Relaxed structures: HfTiRh6

Biaxial strain was applied to HfTiRh6 in the (001) plane. Positive strain is tensile. The atoms and the rest of the lattice relaxed, so that the only stress is the imposed one.

HfTiRh6 (P4/mmm), relaxed in r2SCAN:
{"group": "P4/mmm", "cell": {"a": 5.485, "c": 3.853}, "sites": [["Hf", "1a", 0, 0, 0], ["Rh", "2f", 0, 0.5, 0], ["Rh", "4k", 0.2559, 0.2559, 0.5], ["Ti", "1c", 0.5, 0.5, 0]]}

HfTiRh6 (P4/mmm), relaxed in PBEsol:
{"group": "P4/mmm", "cell": {"a": 5.456, "c": 3.831}, "sites": [["Hf", "1a", 0, 0, 0], ["Rh", "2f", 0, 0.5, 0], ["Rh", "4k", 0.256, 0.256, 0.5], ["Ti", "1c", 0.5, 0.5, 0]]}

HfTiRh6 (P4/mmm), relaxed in HSE06:
{"group": "P4/mmm", "cell": {"a": 5.454, "c": 3.852}, "sites": [["Hf", "1a", 0, 0, 0], ["Rh", "2f", 0, 0.5, 0], ["Rh", "4k", 0.2559, 0.2559, 0.5], ["Ti", "1c", 0.5, 0.5, 0]]}

HfTiRh6 (P4/mmm), -2.4% biaxial strain in the (001) plane, relaxed in r2SCAN:
{"group": "P4/mmm", "cell": {"a": 5.353, "c": 3.951}, "sites": [["Hf", "1a", 0, 0, 0], ["Rh", "2f", 0, 0.5, 0], ["Rh", "4k", 0.2547, 0.2547, 0.5], ["Ti", "1c", 0.5, 0.5, 0]]}

HfTiRh6 (P4/mmm), -2.4% biaxial strain in the (001) plane, relaxed in PBEsol:
{"group": "P4/mmm", "cell": {"a": 5.325, "c": 3.931}, "sites": [["Hf", "1a", 0, 0, 0], ["Rh", "2f", 0, 0.5, 0], ["Rh", "4k", 0.2547, 0.2547, 0.5], ["Ti", "1c", 0.5, 0.5, 0]]}

HfTiRh6 (P4/mmm), -2.4% biaxial strain in the (001) plane, relaxed in HSE06:
{"group": "P4/mmm", "cell": {"a": 5.324, "c": 3.937}, "sites": [["Hf", "1a", 0, 0, 0], ["Rh", "2f", 0, 0.5, 0], ["Rh", "4k", 0.2547, 0.2547, 0.5], ["Ti", "1c", 0.5, 0.5, 0]]}

HfTiRh6 (P4/mmm), -1.2% biaxial strain in the (001) plane, relaxed in r2SCAN:
{"group": "P4/mmm", "cell": {"a": 5.419, "c": 3.9}, "sites": [["Hf", "1a", 0, 0, 0], ["Rh", "2f", 0, 0.5, 0], ["Rh", "4k", 0.2553, 0.2553, 0.5], ["Ti", "1c", 0.5, 0.5, 0]]}

HfTiRh6 (P4/mmm), -1.2% biaxial strain in the (001) plane, relaxed in PBEsol:
{"group": "P4/mmm", "cell": {"a": 5.39, "c": 3.879}, "sites": [["Hf", "1a", 0, 0, 0], ["Rh", "2f", 0, 0.5, 0], ["Rh", "4k", 0.2553, 0.2553, 0.5], ["Ti", "1c", 0.5, 0.5, 0]]}

HfTiRh6 (P4/mmm), -1.2% biaxial strain in the (001) plane, relaxed in HSE06:
{"group": "P4/mmm", "cell": {"a": 5.389, "c": 3.895}, "sites": [["Hf", "1a", 0, 0, 0], ["Rh", "2f", 0, 0.5, 0], ["Rh", "4k", 0.2553, 0.2553, 0.5], ["Ti", "1c", 0.5, 0.5, 0]]}

HfTiRh6 (P4/mmm), +1.2% biaxial strain in the (001) plane, relaxed in r2SCAN:
{"group": "P4/mmm", "cell": {"a": 5.55, "c": 3.808}, "sites": [["Hf", "1a", 0, 0, 0], ["Rh", "2f", 0, 0.5, 0], ["Rh", "4k", 0.2566, 0.2566, 0.5], ["Ti", "1c", 0.5, 0.5, 0]]}

HfTiRh6 (P4/mmm), +1.2% biaxial strain in the (001) plane, relaxed in PBEsol:
{"group": "P4/mmm", "cell": {"a": 5.521, "c": 3.786}, "sites": [["Hf", "1a", 0, 0, 0], ["Rh", "2f", 0, 0.5, 0], ["Rh", "4k", 0.2567, 0.2567, 0.5], ["Ti", "1c", 0.5, 0.5, 0]]}

HfTiRh6 (P4/mmm), +1.2% biaxial strain in the (001) plane, relaxed in HSE06:
{"group": "P4/mmm", "cell": {"a": 5.52, "c": 3.807}, "sites": [["Hf", "1a", 0, 0, 0], ["Rh", "2f", 0, 0.5, 0], ["Rh", "4k", 0.2567, 0.2567, 0.5], ["Ti", "1c", 0.5, 0.5, 0]]}

HfTiRh6 (P4/mmm), +2.4% biaxial strain in the (001) plane, relaxed in r2SCAN:
{"group": "P4/mmm", "cell": {"a": 5.616, "c": 3.762}, "sites": [["Hf", "1a", 0, 0, 0], ["Rh", "2f", 0, 0.5, 0], ["Rh", "4k", 0.2574, 0.2574, 0.5], ["Ti", "1c", 0.5, 0.5, 0]]}

HfTiRh6 (P4/mmm), +2.4% biaxial strain in the (001) plane, relaxed in PBEsol:
{"group": "P4/mmm", "cell": {"a": 5.587, "c": 3.739}, "sites": [["Hf", "1a", 0, 0, 0], ["Rh", "2f", 0, 0.5, 0], ["Rh", "4k", 0.2575, 0.2575, 0.5], ["Ti", "1c", 0.5, 0.5, 0]]}

HfTiRh6 (P4/mmm), +2.4% biaxial strain in the (001) plane, relaxed in HSE06:
{"group": "P4/mmm", "cell": {"a": 5.585, "c": 3.761}, "sites": [["Hf", "1a", 0, 0, 0], ["Rh", "2f", 0, 0.5, 0], ["Rh", "4k", 0.2576, 0.2576, 0.5], ["Ti", "1c", 0.5, 0.5, 0]]}

HfTiRh6 (P4/mmm), +2.4% biaxial strain in the (001) plane, other dimensions held, relaxed in r2SCAN:
{"group": "P4/mmm", "cell": {"a": 5.616, "c": 3.853}, "sites": [["Hf", "1a", 0, 0, 0], ["Rh", "2f", 0, 0.5, 0], ["Rh", "4k", 0.2569, 0.2569, 0.5], ["Ti", "1c", 0.5, 0.5, 0]]}

HfTiRh6 (P4/mmm), +2.4% biaxial strain in the (001) plane, other dimensions held, relaxed in PBEsol:
{"group": "P4/mmm", "cell": {"a": 5.587, "c": 3.831}, "sites": [["Hf", "1a", 0, 0, 0], ["Rh", "2f", 0, 0.5, 0], ["Rh", "4k", 0.257, 0.257, 0.5], ["Ti", "1c", 0.5, 0.5, 0]]}

HfTiRh6 (P4/mmm), +2.4% biaxial strain in the (001) plane, other dimensions held, relaxed in HSE06:
{"group": "P4/mmm", "cell": {"a": 5.585, "c": 3.851}, "sites": [["Hf", "1a", 0, 0, 0], ["Rh", "2f", 0, 0.5, 0], ["Rh", "4k", 0.2571, 0.2571, 0.5], ["Ti", "1c", 0.5, 0.5, 0]]}
